Relaxed structures from a DFT study of these cases:
- GeCl4 adsorbed on amorphous Si2N2O with 1.7 NH2, 3.4 OH and 3.4 NH per nm²
- the reaction N-H* + GeCl4 → N-GeCl3* + HCl on amorphous Si2N2O with 1.7 NH2, 3.4 OH and 3.4 NH per nm²
- the reaction O-H* + GeCl4 → O-GeCl3* + HCl on amorphous Si2N2O with 1.7 NH2, 3.4 OH and 3.4 NH per nm²

They can include metastable forms and reference structures, such as a clean host or a free molecule. Learned potentials proposed many of the starting structures, and made any amorphous part.

A slab (Cl4GeH24N38O18Si35), relaxed in r2SCAN+rVV10 with the first 43 atoms held:
120
Lattice="10.922 0 0 0.0679 10.7905 0 0 0 30" pbc="T T F"
H 0.708 9.594 6
H 10.115 7.177 6.79
N 0.896 10.101 6.853
H 7.608 5.787 6.981
H 4.85 7.588 7.139
H 3.106 3.447 7.18
H 0.412 4.178 7.15
H 6.426 8.573 7.28
H 3.903 5.499 7.486
H 7.761 3.693 7.649
O 9.733 1.228 7.785
H 4.053 0.94 7.923
N 7.094 8.241 7.956
Si 10.594 10.637 7.956
N 2.712 3.195 8.079
Si 4.576 6.609 8.206
Si 7.427 6.565 8.23
Si 10.137 7.73 8.165
N 9.49 9.339 8.226
N 7.232 0.273 8.261
Si 1.631 9.395 8.302
H 3.095 9.39 8.338
N 7.762 3.068 8.436
Si 1.142 3.917 8.402
H 6.286 0.528 8.525
Si 8.35 1.5 8.583
N 0.922 7.84 8.628
Si 3.59 1.934 8.909
Si 7.85 9.495 8.861
N 6.018 6.035 9.082
N 8.939 6.819 9.06
N 0.775 10.541 9.269
N 3.588 7.161 9.469
O 0.424 2.97 9.571
N 1.164 5.246 9.554
Si 1.85 6.815 9.665
O 4.874 2.335 9.835
O 2.588 1.441 10.069
Si 8.107 3.356 10.133
N 8.503 1.684 10.304
N 9.365 4.446 10.44
Si 9.002 6.091 10.548
Si 0.161 4.258 10.594
Si 1.457 0.441 10.608
N 7.655 9.66 10.61
Si 6.164 5.468 10.731
N 6.687 3.829 10.953
Si 3.831 7.175 11.185
Si 7.768 0.538 11.258
Si 5.567 2.568 11.289
O 10.336 6.609 11.29
N 2.1 7.255 11.346
O 2.448 10.034 11.265
N 7.525 6.309 11.395
O 4.797 5.893 11.5
N 0.436 1.041 11.891
N 6.268 1.112 11.975
O 4.383 8.38 12.127
Si 1.802 8.781 12.062
N 0.132 9.11 12.073
O 4.593 3.361 12.294
N 0.425 4.021 12.321
Si 7.96 9.207 12.315
N 8.797 10.727 12.538
Si 10.426 7.64 12.553
Si 10.466 10.615 12.684
Si 0.837 2.422 12.869
Si 8.015 6.41 13.038
N 8.827 7.916 12.976
N 2.455 2.234 13.341
Si 5.916 0.171 13.446
N 6.626 9.327 13.401
Si 3.693 3.37 13.608
Si 3.976 8.974 13.646
Si 10.751 5.073 13.717
N 0.366 6.743 13.705
N 2.302 8.682 13.713
N 4.304 10.679 13.749
N 8.991 5.152 13.76
O 3.208 4.822 14.114
O 10.902 2.15 14.262
N 6.884 6.453 14.302
O 10.714 10.474 14.315
Si 3.249 1.125 14.418
O 6.596 0.96 14.725
Si 6.432 8.09 14.686
O 6.813 3.686 14.785
Si 1.374 7.675 14.778
N 4.389 2.409 14.879
N 4.764 8.184 14.918
Si 7.697 5.044 14.98
N 0.637 4.564 15.143
Si 0.334 0.883 15.23
Si 6.048 2.365 15.361
H 4.229 7.448 15.375
N 2.017 0.667 15.519
Si 2.266 5.017 15.466
H 10.788 9.094 15.525
H 0.347 3.696 15.564
N 2.359 6.686 15.777
O 0.514 8.486 15.906
O 7.342 8.498 15.992
H 7.437 9.446 16.126
H 2.276 10.712 16.181
H 3.38 3.401 16.47
N 8.077 5.205 16.619
O 10.511 0.998 16.663
H 9.551 1.051 16.655
O 2.846 4.169 16.725
H 2.228 6.924 16.754
H 8.514 6.064 16.922
N 6.407 2.325 17.028
H 8.435 4.412 17.13
H 6.342 3.195 17.539
H 6.075 1.56 17.596
Cl 4.709 10.124 17.807
Cl 5.065 6.666 18.074
Ge 5.492 8.524 18.979
Cl 7.566 8.808 19.263
Cl 4.533 8.591 20.866

A slab (Cl4GeH24N38O18Si35), relaxed in r2SCAN+rVV10 with the first 43 atoms held:
120
Lattice="10.922 0 0 0.0679 10.7905 0 0 0 30" pbc="T T F"
H 0.708 9.594 6
H 10.115 7.177 6.79
N 0.896 10.101 6.853
H 7.608 5.787 6.981
H 4.85 7.588 7.139
H 3.106 3.447 7.18
H 0.412 4.178 7.15
H 6.426 8.573 7.28
H 3.903 5.499 7.486
H 7.761 3.693 7.649
O 9.733 1.228 7.785
H 4.053 0.94 7.923
N 7.094 8.241 7.956
Si 10.594 10.637 7.956
N 2.712 3.195 8.079
Si 4.576 6.609 8.206
Si 7.427 6.565 8.23
Si 10.137 7.73 8.165
N 9.49 9.339 8.226
N 7.232 0.273 8.261
Si 1.631 9.395 8.302
H 3.095 9.39 8.338
N 7.762 3.068 8.436
Si 1.142 3.917 8.402
H 6.286 0.528 8.525
Si 8.35 1.5 8.583
N 0.922 7.84 8.628
Si 3.59 1.934 8.909
Si 7.85 9.495 8.861
N 6.018 6.035 9.082
N 8.939 6.819 9.06
N 0.775 10.541 9.269
N 3.588 7.161 9.469
O 0.424 2.97 9.571
N 1.164 5.246 9.554
Si 1.85 6.815 9.665
O 4.874 2.335 9.835
O 2.588 1.441 10.069
Si 8.107 3.356 10.133
N 8.503 1.684 10.304
N 9.365 4.446 10.44
Si 9.002 6.091 10.548
Si 0.161 4.258 10.594
Si 1.457 0.441 10.608
N 7.653 9.656 10.614
Si 6.161 5.466 10.728
N 6.686 3.828 10.954
Si 3.833 7.18 11.188
Si 7.765 0.535 11.253
Si 5.568 2.564 11.29
O 10.336 6.606 11.292
N 2.102 7.257 11.347
O 2.448 10.035 11.269
N 7.522 6.309 11.384
O 4.796 5.894 11.498
N 0.433 1.043 11.887
N 6.265 1.105 11.964
O 4.387 8.382 12.137
Si 1.802 8.782 12.066
N 0.131 9.109 12.07
O 4.604 3.36 12.307
N 0.423 4.019 12.323
Si 7.955 9.212 12.33
N 8.797 10.73 12.536
Si 10.42 7.642 12.551
Si 10.465 10.615 12.679
Si 0.837 2.417 12.87
Si 7.996 6.41 13.026
N 8.821 7.912 12.976
N 2.455 2.233 13.336
N 6.635 9.341 13.436
Si 5.928 0.191 13.46
Si 3.685 3.377 13.609
Si 10.748 5.074 13.705
N 0.362 6.744 13.702
N 2.304 8.687 13.717
Si 3.981 8.987 13.654
N 8.982 5.151 13.75
N 4.314 10.694 13.763
O 3.176 4.825 14.105
O 10.908 2.149 14.267
N 6.862 6.446 14.279
O 10.726 10.472 14.306
Si 3.248 1.135 14.428
O 6.614 1.048 14.681
Si 6.432 8.088 14.712
Si 1.37 7.68 14.775
N 4.367 2.434 14.898
N 4.763 8.209 14.938
O 6.74 3.781 14.985
Si 7.73 5.075 14.996
Si 0.333 0.876 15.234
N 0.602 4.578 15.157
Si 6.016 2.376 15.413
H 4.23 7.474 15.398
N 2.017 0.677 15.526
H 0.342 3.676 15.525
Si 2.245 5.018 15.465
H 10.786 9.107 15.514
N 2.343 6.685 15.781
O 0.49 8.479 15.898
O 7.287 8.464 16.058
H 2.284 10.744 16.21
H 7.898 7.77 16.344
H 3.344 3.382 16.438
N 8.407 5.373 16.526
H 9.415 5.448 16.572
H 9.544 0.91 16.66
O 10.504 0.965 16.663
O 2.821 4.154 16.713
H 2.214 6.927 16.758
N 6.307 2.156 17.074
H 8.037 4.942 17.359
H 6.216 1.229 17.461
H 6.024 2.851 17.748
Cl 5.224 6.296 17.85
Cl 4.894 9.756 18.145
Ge 5.758 8.011 18.985
Cl 7.851 8.189 19.201
Cl 4.924 7.758 20.919

A slab (Cl4GeH24N38O18Si35), relaxed in r2SCAN+rVV10 with the first 43 atoms held:
120
Lattice="10.922 0 0 0.0679 10.7905 0 0 0 30" pbc="T T F"
H 0.708 9.594 6
H 10.115 7.177 6.79
N 0.896 10.101 6.853
H 7.608 5.787 6.981
H 4.85 7.588 7.139
H 3.106 3.447 7.18
H 0.412 4.178 7.15
H 6.426 8.573 7.28
H 3.903 5.499 7.486
H 7.761 3.693 7.649
O 9.733 1.228 7.785
H 4.053 0.94 7.923
N 7.094 8.241 7.956
Si 10.594 10.637 7.956
N 2.712 3.195 8.079
Si 4.576 6.609 8.206
Si 7.427 6.565 8.23
Si 10.137 7.73 8.165
N 9.49 9.339 8.226
N 7.232 0.273 8.261
Si 1.631 9.395 8.302
H 3.095 9.39 8.338
N 7.762 3.068 8.436
Si 1.142 3.917 8.402
H 6.286 0.528 8.525
Si 8.35 1.5 8.583
N 0.922 7.84 8.628
Si 3.59 1.934 8.909
Si 7.85 9.495 8.861
N 6.018 6.035 9.082
N 8.939 6.819 9.06
N 0.775 10.541 9.269
N 3.588 7.161 9.469
O 0.424 2.97 9.571
N 1.164 5.246 9.554
Si 1.85 6.815 9.665
O 4.874 2.335 9.835
O 2.588 1.441 10.069
Si 8.107 3.356 10.133
N 8.503 1.684 10.304
N 9.365 4.446 10.44
Si 9.002 6.091 10.548
Si 0.161 4.258 10.594
Si 1.458 0.44 10.608
N 7.651 9.658 10.613
Si 6.162 5.467 10.73
N 6.686 3.828 10.954
Si 3.834 7.178 11.187
Si 7.765 0.537 11.254
Si 5.567 2.565 11.29
O 10.338 6.606 11.287
N 2.103 7.256 11.347
O 2.452 10.037 11.27
N 7.523 6.31 11.39
O 4.796 5.892 11.5
N 0.432 1.041 11.884
N 6.265 1.107 11.968
O 4.389 8.379 12.136
Si 1.807 8.782 12.066
N 0.136 9.108 12.068
O 4.598 3.357 12.304
N 0.423 4.017 12.321
Si 7.959 9.213 12.325
Si 10.426 7.64 12.547
N 8.799 10.731 12.534
Si 10.466 10.613 12.677
Si 0.833 2.415 12.869
Si 8.005 6.418 13.032
N 8.828 7.917 12.97
N 2.451 2.225 13.332
N 6.638 9.342 13.429
Si 5.927 0.187 13.459
Si 3.68 3.37 13.606
Si 10.748 5.071 13.705
N 8.985 5.153 13.749
N 0.365 6.74 13.697
N 2.308 8.681 13.718
Si 3.985 8.977 13.657
N 4.314 10.685 13.768
O 3.18 4.819 14.106
O 10.901 2.145 14.263
N 6.886 6.46 14.302
O 10.724 10.465 14.304
Si 3.242 1.126 14.425
O 6.612 1.032 14.693
Si 6.449 8.107 14.712
Si 1.372 7.671 14.773
N 4.359 2.423 14.896
O 6.722 3.761 14.875
N 4.774 8.192 14.934
Si 7.714 5.049 14.975
Si 0.327 0.872 15.229
N 0.607 4.571 15.151
Si 6.012 2.38 15.382
H 4.249 7.437 15.371
N 2.009 0.677 15.526
H 0.329 3.685 15.541
Si 2.246 5.012 15.464
H 10.775 9.086 15.511
N 2.347 6.679 15.78
O 0.488 8.467 15.895
O 7.349 8.566 16.003
H 2.28 10.757 16.222
H 3.329 3.37 16.441
H 7.701 7.837 16.525
H 9.537 0.849 16.645
N 8.269 5.2 16.574
O 10.493 0.958 16.657
O 2.818 4.148 16.716
H 9.211 5.539 16.714
H 2.176 6.908 16.755
N 6.333 2.242 17.054
H 8.067 4.443 17.213
H 6.343 1.316 17.455
H 5.911 2.892 17.701
Cl 4.551 10.137 17.852
Cl 5.331 6.728 18.081
Ge 4.322 8.355 18.979
Cl 2.253 7.922 19.126
Cl 5.114 8.671 20.915

A slab (Cl4GeH24N38O18Si35), relaxed in r2SCAN+rVV10 with the first 43 atoms held:
120
Lattice="10.922 0 0 0.0679 10.7905 0 0 0 30" pbc="T T F"
H 0.708 9.594 6
H 10.115 7.177 6.79
N 0.896 10.101 6.853
H 7.608 5.787 6.981
H 4.85 7.588 7.139
H 3.106 3.447 7.18
H 0.412 4.178 7.15
H 6.426 8.573 7.28
H 3.903 5.499 7.486
H 7.761 3.693 7.649
O 9.733 1.228 7.785
H 4.053 0.94 7.923
N 7.094 8.241 7.956
Si 10.594 10.637 7.956
N 2.712 3.195 8.079
Si 4.576 6.609 8.206
Si 7.427 6.565 8.23
Si 10.137 7.73 8.165
N 9.49 9.339 8.226
N 7.232 0.273 8.261
Si 1.631 9.395 8.302
H 3.095 9.39 8.338
N 7.762 3.068 8.436
Si 1.142 3.917 8.402
H 6.286 0.528 8.525
Si 8.35 1.5 8.583
N 0.922 7.84 8.628
Si 3.59 1.934 8.909
Si 7.85 9.495 8.861
N 6.018 6.035 9.082
N 8.939 6.819 9.06
N 0.775 10.541 9.269
N 3.588 7.161 9.469
O 0.424 2.97 9.571
N 1.164 5.246 9.554
Si 1.85 6.815 9.665
O 4.874 2.335 9.835
O 2.588 1.441 10.069
Si 8.107 3.356 10.133
N 8.503 1.684 10.304
N 9.365 4.446 10.44
Si 9.002 6.091 10.548
Si 0.161 4.258 10.594
Si 1.458 0.44 10.608
N 7.651 9.658 10.613
Si 6.162 5.467 10.73
N 6.686 3.828 10.954
Si 3.834 7.178 11.187
Si 7.764 0.537 11.254
Si 5.567 2.565 11.29
O 10.338 6.606 11.288
N 2.103 7.256 11.347
O 2.452 10.037 11.27
N 7.523 6.31 11.389
O 4.796 5.892 11.499
N 0.431 1.041 11.884
N 6.265 1.108 11.969
O 4.388 8.379 12.136
Si 1.807 8.782 12.065
N 0.136 9.108 12.065
O 4.596 3.357 12.302
N 0.422 4.016 12.322
Si 7.959 9.214 12.325
Si 10.426 7.641 12.546
N 8.799 10.732 12.534
Si 10.466 10.612 12.675
Si 0.831 2.414 12.87
Si 8.005 6.42 13.031
N 8.828 7.918 12.97
N 2.45 2.225 13.333
N 6.638 9.343 13.429
Si 5.927 0.187 13.46
Si 3.678 3.369 13.605
Si 10.746 5.072 13.706
N 0.364 6.74 13.698
N 2.308 8.681 13.718
Si 3.985 8.977 13.657
N 8.984 5.156 13.75
N 4.314 10.684 13.768
O 3.179 4.818 14.106
O 10.9 2.143 14.265
N 6.882 6.461 14.297
O 10.724 10.463 14.301
Si 3.242 1.125 14.425
O 6.613 1.029 14.695
Si 6.447 8.107 14.711
Si 1.373 7.67 14.773
N 4.361 2.422 14.894
O 6.722 3.758 14.853
N 4.772 8.192 14.936
Si 7.706 5.05 14.97
Si 0.328 0.868 15.228
N 0.605 4.571 15.151
Si 6.014 2.381 15.376
H 4.248 7.436 15.371
N 2.01 0.676 15.526
H 0.325 3.686 15.543
Si 2.245 5.009 15.464
H 10.777 9.086 15.512
N 2.347 6.676 15.781
O 0.491 8.468 15.897
O 7.349 8.564 16.001
H 2.281 10.759 16.224
H 3.327 3.364 16.437
H 7.669 7.836 16.543
H 9.537 0.833 16.639
N 8.239 5.202 16.576
O 10.492 0.944 16.656
O 2.814 4.141 16.714
H 9.167 5.573 16.727
H 2.181 6.908 16.755
N 6.344 2.262 17.048
H 8.06 4.429 17.202
H 6.37 1.34 17.458
H 5.917 2.913 17.691
Cl 4.561 10.218 17.821
Cl 5.289 6.812 18.148
Ge 4.275 8.47 18.984
Cl 2.198 8.066 19.079
Cl 5.019 8.821 20.932

A slab (Cl4GeH24N38O18Si35), relaxed in r2SCAN+rVV10 with the first 43 atoms held:
120
Lattice="10.922 0 0 0.0679 10.7905 0 0 0 30" pbc="T T F"
H 0.708 9.594 6
H 10.115 7.177 6.79
N 0.896 10.101 6.853
H 7.608 5.787 6.981
H 4.85 7.588 7.139
H 3.106 3.447 7.18
H 0.412 4.178 7.15
H 6.426 8.573 7.28
H 3.903 5.499 7.486
H 7.761 3.693 7.649
O 9.733 1.228 7.785
H 4.053 0.94 7.923
N 7.094 8.241 7.956
Si 10.594 10.637 7.956
N 2.712 3.195 8.079
Si 4.576 6.609 8.206
Si 7.427 6.565 8.23
Si 10.137 7.73 8.165
N 9.49 9.339 8.226
N 7.232 0.273 8.261
Si 1.631 9.395 8.302
H 3.095 9.39 8.338
N 7.762 3.068 8.436
Si 1.142 3.917 8.402
H 6.286 0.528 8.525
Si 8.35 1.5 8.583
N 0.922 7.84 8.628
Si 3.59 1.934 8.909
Si 7.85 9.495 8.861
N 6.018 6.035 9.082
N 8.939 6.819 9.06
N 0.775 10.541 9.269
N 3.588 7.161 9.469
O 0.424 2.97 9.571
N 1.164 5.246 9.554
Si 1.85 6.815 9.665
O 4.874 2.335 9.835
O 2.588 1.441 10.069
Si 8.107 3.356 10.133
N 8.503 1.684 10.304
N 9.365 4.446 10.44
Si 9.002 6.091 10.548
Si 0.161 4.258 10.594
Si 1.456 0.442 10.61
N 7.652 9.658 10.614
Si 6.158 5.465 10.725
N 6.686 3.83 10.955
Si 3.832 7.183 11.191
Si 7.766 0.538 11.257
Si 5.564 2.568 11.291
O 10.332 6.604 11.297
N 2.101 7.258 11.347
O 2.445 10.036 11.275
N 7.519 6.311 11.377
O 4.798 5.899 11.499
N 0.429 1.043 11.886
N 6.267 1.112 11.968
Si 1.799 8.781 12.071
N 0.127 9.107 12.068
O 4.384 8.377 12.152
O 4.594 3.378 12.293
N 0.413 4.014 12.326
Si 7.956 9.213 12.326
N 8.796 10.729 12.539
Si 10.418 7.642 12.555
Si 10.466 10.615 12.683
Si 0.834 2.412 12.877
Si 7.992 6.412 13.013
N 8.816 7.91 12.977
N 2.457 2.228 13.324
N 6.634 9.338 13.43
Si 5.937 0.196 13.464
Si 3.671 3.389 13.596
N 8.964 5.147 13.748
Si 10.736 5.072 13.702
N 0.355 6.74 13.703
N 2.299 8.682 13.723
Si 3.973 8.994 13.666
N 4.324 10.698 13.761
O 3.137 4.823 14.103
O 10.918 2.138 14.282
N 6.837 6.437 14.256
O 10.742 10.468 14.303
Si 3.262 1.143 14.422
O 6.636 1.044 14.686
Si 6.416 8.083 14.692
Si 1.364 7.673 14.786
N 4.378 2.457 14.872
Si 7.692 5.079 14.966
N 4.76 8.223 14.961
O 6.888 3.686 15.063
Si 0.363 0.859 15.241
N 0.558 4.585 15.165
H 4.231 7.488 15.429
N 2.046 0.671 15.517
Si 5.988 2.34 15.451
H 0.305 3.684 15.542
Si 2.21 5.006 15.472
H 10.763 9.089 15.542
N 2.335 6.673 15.79
O 0.48 8.464 15.905
O 7.376 8.349 16.001
H 2.271 0.029 16.27
H 3.33 3.382 16.446
N 8.381 5.607 16.528
H 7.183 9.119 16.542
H 9.389 5.429 16.559
H 8.256 6.63 16.565
O 10.588 0.899 16.691
O 2.728 4.096 16.703
H 9.648 1.084 16.76
H 2.202 6.911 16.768
N 5.941 2.001 17.108
Cl 5.66 5.537 17.485
H 6.785 1.77 17.611
H 5.353 2.559 17.712
Cl 9.007 3.235 18.009
Ge 7.603 4.927 18.355
Cl 8.584 6.553 19.36
Cl 6.648 3.919 20.056

A slab (Cl4GeH24N38O18Si35), relaxed in r2SCAN+rVV10 with the first 43 atoms held:
120
Lattice="10.922 0 0 0.0679 10.7905 0 0 0 30" pbc="T T F"
H 0.708 9.594 6
H 10.115 7.177 6.79
N 0.896 10.101 6.853
H 7.608 5.787 6.981
H 4.85 7.588 7.139
H 3.106 3.447 7.18
H 0.412 4.178 7.15
H 6.426 8.573 7.28
H 3.903 5.499 7.486
H 7.761 3.693 7.649
O 9.733 1.228 7.785
H 4.053 0.94 7.923
N 7.094 8.241 7.956
Si 10.594 10.637 7.956
N 2.712 3.195 8.079
Si 4.576 6.609 8.206
Si 7.427 6.565 8.23
Si 10.137 7.73 8.165
N 9.49 9.339 8.226
N 7.232 0.273 8.261
Si 1.631 9.395 8.302
H 3.095 9.39 8.338
N 7.762 3.068 8.436
Si 1.142 3.917 8.402
H 6.286 0.528 8.525
Si 8.35 1.5 8.583
N 0.922 7.84 8.628
Si 3.59 1.934 8.909
Si 7.85 9.495 8.861
N 6.018 6.035 9.082
N 8.939 6.819 9.06
N 0.775 10.541 9.269
N 3.588 7.161 9.469
O 0.424 2.97 9.571
N 1.164 5.246 9.554
Si 1.85 6.815 9.665
O 4.874 2.335 9.835
O 2.588 1.441 10.069
Si 8.107 3.356 10.133
N 8.503 1.684 10.304
N 9.365 4.446 10.44
Si 9.002 6.091 10.548
Si 0.161 4.258 10.594
Si 1.457 0.441 10.608
N 7.653 9.657 10.614
Si 6.162 5.466 10.729
N 6.687 3.828 10.954
Si 3.834 7.178 11.188
Si 7.766 0.536 11.254
Si 5.569 2.564 11.288
O 10.338 6.607 11.288
N 2.103 7.258 11.347
O 2.451 10.036 11.268
N 7.523 6.309 11.388
O 4.796 5.892 11.498
N 0.431 1.04 11.886
N 6.267 1.107 11.965
O 4.389 8.376 12.142
Si 1.805 8.783 12.065
N 0.134 9.108 12.071
O 4.6 3.359 12.3
N 0.419 4.017 12.323
Si 7.958 9.213 12.329
Si 10.424 7.639 12.548
N 8.799 10.731 12.536
Si 10.465 10.613 12.681
Si 0.832 2.415 12.868
Si 7.998 6.415 13.032
N 8.825 7.914 12.974
N 2.451 2.228 13.326
N 6.638 9.344 13.434
Si 5.928 0.19 13.457
Si 3.679 3.373 13.6
Si 10.745 5.071 13.708
N 0.366 6.738 13.696
N 2.306 8.688 13.717
Si 3.984 8.983 13.659
N 8.981 5.156 13.759
N 4.314 10.691 13.758
O 3.174 4.82 14.097
O 10.905 2.146 14.266
N 6.869 6.457 14.291
O 10.723 10.467 14.31
Si 3.246 1.131 14.418
O 6.612 1.041 14.686
Si 6.441 8.104 14.716
Si 1.377 7.669 14.767
N 4.361 2.43 14.888
O 6.737 3.767 14.946
N 4.769 8.214 14.95
Si 7.714 5.068 14.993
Si 0.334 0.874 15.232
N 0.609 4.575 15.153
Si 6.007 2.375 15.398
H 4.239 7.466 15.392
N 2.018 0.675 15.52
Si 2.249 5.016 15.459
H 10.769 9.081 15.504
H 0.329 3.694 15.555
N 2.364 6.684 15.764
O 0.478 8.455 15.89
O 7.331 8.523 16.025
H 2.285 10.746 16.208
H 3.335 3.377 16.439
H 7.735 7.779 16.488
N 8.296 5.302 16.573
H 9.56 0.867 16.673
O 10.517 0.966 16.667
O 2.822 4.155 16.713
H 9.252 5.614 16.682
H 2.255 6.928 16.742
N 6.285 2.181 17.069
H 8.063 4.629 17.288
H 6.214 1.248 17.449
H 5.911 2.851 17.724
Cl 9.379 9.05 18.422
Cl 0.402 6.184 18.621
Cl 1.975 9.275 18.688
Ge 0.219 8.213 19.224
Cl 0.074 8.256 21.338

A slab (Cl3GeH23N38O18Si35), relaxed in r2SCAN+rVV10 with the first 43 atoms held:
118
Lattice="10.922 0 0 0.0679 10.7905 0 0 0 30" pbc="T T F"
H 0.708 9.594 6
H 10.115 7.177 6.79
N 0.896 10.101 6.853
H 7.608 5.787 6.981
H 4.85 7.588 7.139
H 3.106 3.447 7.18
H 0.412 4.178 7.15
H 6.426 8.573 7.28
H 3.903 5.499 7.486
H 7.761 3.693 7.649
O 9.733 1.228 7.785
H 4.053 0.94 7.923
N 7.094 8.241 7.956
Si 10.594 10.637 7.956
N 2.712 3.195 8.079
Si 4.576 6.609 8.206
Si 7.427 6.565 8.23
Si 10.137 7.73 8.165
N 9.49 9.339 8.226
N 7.232 0.273 8.261
Si 1.631 9.395 8.302
H 3.095 9.39 8.338
N 7.762 3.068 8.436
Si 1.142 3.917 8.402
H 6.286 0.528 8.525
Si 8.35 1.5 8.583
N 0.922 7.84 8.628
Si 3.59 1.934 8.909
Si 7.85 9.495 8.861
N 6.018 6.035 9.082
N 8.939 6.819 9.06
N 0.775 10.541 9.269
N 3.588 7.161 9.469
O 0.424 2.97 9.571
N 1.164 5.246 9.554
Si 1.85 6.815 9.665
O 4.874 2.335 9.835
O 2.588 1.441 10.069
Si 8.107 3.356 10.133
N 8.503 1.684 10.304
N 9.365 4.446 10.44
Si 9.002 6.091 10.548
Si 0.161 4.258 10.594
Si 1.456 0.441 10.609
N 7.651 9.662 10.614
Si 6.162 5.468 10.729
N 6.687 3.829 10.954
Si 3.832 7.177 11.188
Si 7.766 0.54 11.261
Si 5.566 2.569 11.289
O 10.335 6.61 11.292
N 2.101 7.257 11.346
O 2.447 10.035 11.27
N 7.524 6.311 11.386
O 4.797 5.894 11.498
N 0.428 1.041 11.886
N 6.27 1.118 11.986
O 4.386 8.375 12.14
Si 1.801 8.781 12.067
N 0.131 9.11 12.075
O 4.583 3.373 12.278
N 0.42 4.023 12.321
Si 7.957 9.211 12.325
N 8.794 10.73 12.543
Si 10.423 7.641 12.555
Si 10.463 10.615 12.686
Si 0.826 2.42 12.865
Si 8.008 6.415 13.026
N 8.824 7.917 12.975
N 2.448 2.233 13.318
N 6.631 9.329 13.424
Si 5.918 0.17 13.457
Si 3.67 3.382 13.583
Si 10.747 5.077 13.715
N 0.364 6.745 13.706
N 2.302 8.682 13.718
Si 3.976 8.977 13.657
N 4.304 10.684 13.744
N 8.987 5.159 13.755
O 3.184 4.828 14.101
O 10.896 2.149 14.259
N 6.858 6.445 14.272
O 10.717 10.473 14.315
Si 3.246 1.132 14.402
O 6.584 0.972 14.743
O 6.828 3.683 14.74
Si 6.43 8.08 14.703
Si 1.371 7.676 14.782
N 4.379 2.427 14.85
N 4.764 8.206 14.946
Si 7.687 5.057 14.959
N 0.62 4.566 15.147
Si 0.336 0.882 15.23
Si 6.026 2.393 15.312
H 4.227 7.476 15.41
N 2.02 0.697 15.507
H 0.352 3.677 15.537
Si 2.253 5.016 15.464
H 10.769 9.079 15.535
N 2.353 6.683 15.783
O 0.507 8.481 15.91
O 7.365 8.356 16.017
H 2.233 0.035 16.244
H 3.371 3.395 16.467
H 7.25 9.183 16.496
N 8.023 5.23 16.617
O 10.553 0.992 16.677
O 2.825 4.156 16.715
H 9.618 0.784 16.774
H 2.202 6.914 16.76
H 8.208 6.185 16.903
N 6.292 2.433 17.014
H 8.706 4.613 17.036
H 6.529 3.336 17.416
Cl 4.755 10.484 17.553
Ge 6.145 1.108 18.192
Cl 8.019 10.729 18.351
Cl 5.72 1.849 20.127

A slab (Cl3GeH23N38O18Si35), relaxed in r2SCAN+rVV10 with the first 43 atoms held:
118
Lattice="10.922 0 0 0.0679 10.7905 0 0 0 30" pbc="T T F"
H 0.708 9.594 6
H 10.115 7.177 6.79
N 0.896 10.101 6.853
H 7.608 5.787 6.981
H 4.85 7.588 7.139
H 3.106 3.447 7.18
H 0.412 4.178 7.15
H 6.426 8.573 7.28
H 3.903 5.499 7.486
H 7.761 3.693 7.649
O 9.733 1.228 7.785
H 4.053 0.94 7.923
N 7.094 8.241 7.956
Si 10.594 10.637 7.956
N 2.712 3.195 8.079
Si 4.576 6.609 8.206
Si 7.427 6.565 8.23
Si 10.137 7.73 8.165
N 9.49 9.339 8.226
N 7.232 0.273 8.261
Si 1.631 9.395 8.302
H 3.095 9.39 8.338
N 7.762 3.068 8.436
Si 1.142 3.917 8.402
H 6.286 0.528 8.525
Si 8.35 1.5 8.583
N 0.922 7.84 8.628
Si 3.59 1.934 8.909
Si 7.85 9.495 8.861
N 6.018 6.035 9.082
N 8.939 6.819 9.06
N 0.775 10.541 9.269
N 3.588 7.161 9.469
O 0.424 2.97 9.571
N 1.164 5.246 9.554
Si 1.85 6.815 9.665
O 4.874 2.335 9.835
O 2.588 1.441 10.069
Si 8.107 3.356 10.133
N 8.503 1.684 10.304
N 9.365 4.446 10.44
Si 9.002 6.091 10.548
Si 0.161 4.258 10.594
Si 1.455 0.443 10.608
N 7.651 9.661 10.613
Si 6.164 5.469 10.732
N 6.686 3.83 10.954
Si 3.833 7.181 11.185
Si 7.764 0.541 11.259
Si 5.565 2.568 11.291
O 10.338 6.608 11.286
N 2.101 7.259 11.345
O 2.451 10.039 11.267
N 7.525 6.313 11.394
O 4.8 5.901 11.503
N 0.429 1.042 11.885
N 6.267 1.113 11.982
O 4.384 8.387 12.129
Si 1.801 8.786 12.06
N 0.131 9.113 12.062
O 4.584 3.365 12.286
N 0.426 4.018 12.319
Si 7.963 9.212 12.32
Si 10.432 7.642 12.546
N 8.795 10.732 12.54
Si 10.464 10.615 12.681
Si 0.832 2.417 12.871
Si 8.023 6.421 13.033
N 8.836 7.923 12.972
N 2.451 2.224 13.33
N 6.638 9.331 13.425
Si 5.926 0.183 13.469
Si 3.679 3.369 13.598
Si 3.967 8.981 13.646
Si 10.755 5.072 13.707
N 8.996 5.157 13.743
N 0.37 6.742 13.696
N 2.296 8.688 13.713
N 4.314 10.678 13.766
O 3.188 4.82 14.102
O 10.899 2.144 14.263
N 6.913 6.473 14.315
O 10.717 10.466 14.309
Si 3.246 1.127 14.422
O 6.599 1.001 14.73
O 6.753 3.731 14.739
Si 6.408 8.088 14.678
Si 1.372 7.673 14.775
N 4.373 2.418 14.873
N 4.743 8.159 14.911
Si 7.715 5.029 14.963
N 0.625 4.566 15.14
Si 0.328 0.874 15.232
H 4.202 7.4 15.325
Si 6.029 2.401 15.352
N 2.014 0.673 15.518
Si 2.257 5.01 15.462
H 10.786 9.092 15.525
H 0.315 3.714 15.579
N 2.36 6.68 15.771
O 0.503 8.473 15.903
O 7.219 8.565 16.045
H 2.278 10.74 16.201
H 3.359 3.385 16.46
N 8.168 5.074 16.584
H 9.564 0.819 16.702
O 10.515 0.963 16.668
O 2.833 4.158 16.718
H 2.243 6.925 16.749
H 8.86 5.732 16.909
N 6.384 2.432 17.02
H 8.193 4.209 17.104
H 6.153 3.281 17.52
H 6.142 1.632 17.585
Ge 6.596 8.989 17.596
Cl 4.872 10.256 17.576
Cl 8.15 10.046 18.577
Cl 6.062 7.257 18.691
